Relaxed structures: RbMgH3

In RbMgH3, one Rb atom in 8 was replaced by K or Ba. All runs used one cell of 40 atoms, in which the atoms and the lattice relaxed.

K substituting for Rb in RbMgH3 (Pm-3m), 1 in 8, relaxed in PBEsol (VASP):
{"group": "Pm-3m", "cell": {"a": 8.111}, "sites": [["H", "12i", 0, 0.2481, 0.2481], ["H", "12j", 0.2493, 0.2493, 0.5], ["K", "1a", 0, 0, 0], ["Mg", "8g", 0.249, 0.249, 0.249], ["Rb", "1b", 0.5, 0.5, 0.5], ["Rb", "3c", 0, 0.5, 0.5], ["Rb", "3d", 0, 0, 0.5]]}

Ba substituting for Rb in RbMgH3 (Pm-3m), 1 in 8, spin-polarized, relaxed in PBEsol (VASP):
{"group": "Pm-3m", "cell": {"a": 8.191}, "sites": [["Ba", "1a", 0, 0, 0], ["H", "12i", 0, 0.2407, 0.2407], ["H", "12j", 0.2488, 0.2488, 0.5], ["Mg", "8g", 0.2513, 0.2513, 0.2513], ["Rb", "1b", 0.5, 0.5, 0.5], ["Rb", "3c", 0, 0.5, 0.5], ["Rb", "3d", 0, 0, 0.5]]}
